Relaxed structures: Fm-3m HfC(100) on Fm-3m NaF(100)

1 cell of HfC(100) on 1 of NaF(100), with [01-1] along [011]; the film is strained by −1.9% and −1.9% in the plane and +0.8% along its normal. The learned potential PET-MAD placed the film on the substrate, for up to three pairs of terminations. DFT then relaxed up to 6 Å on each side of the interface, with the rest of the substrate held and the rest of the film rigid, and the same atoms of each slab alone.

The interface (5 C, 8 F, 5 Hf and 8 Na atoms), relaxed in r2SCAN+rVV10:
26
Lattice="3.2144 0 0 0 3.2144 0 0 0 40.96" pbc="T T F"
Na 1.608 1.604 6.636
F 0.002 3.213 6.6
Na 0.006 0.003 8.911
F 1.615 1.611 8.916
F 0 0 11.205
Na 1.607 1.607 11.205
Na 0 0 13.478
F 1.607 1.607 13.478
F 0 0 15.751
Na 1.607 1.607 15.751
F 1.605 1.603 18.042
Na 3.213 3.21 18.039
Na 1.604 1.597 20.337
F 3.211 3.205 20.326
Na 3.208 3.201 22.605
F 1.6 1.594 22.652
Hf 1.6 1.593 25.129
C 3.207 3.2 25.088
C 1.599 1.593 27.408
Hf 3.207 3.2 27.418
Hf 1.599 1.593 29.747
C 3.207 3.2 29.747
Hf 3.208 3.201 32.036
C 1.597 1.591 32.095
Hf 1.599 1.593 34.312
C 3.206 3.198 34.401

The strained slab of Fm-3m HfC(100) alone (5 C and 5 Hf atoms), relaxed in r2SCAN+rVV10:
10
Lattice="3.2144 0 0 0 3.2144 0 0 0 22.4" pbc="T T F"
C 3.203 3.197 6.54
Hf 1.597 1.591 6.609
C 1.597 1.591 8.859
Hf 3.204 3.198 8.879
Hf 1.597 1.591 11.199
C 3.204 3.198 11.199
C 1.595 1.588 13.548
Hf 3.205 3.199 13.488
Hf 1.596 1.59 15.765
C 3.203 3.196 15.853
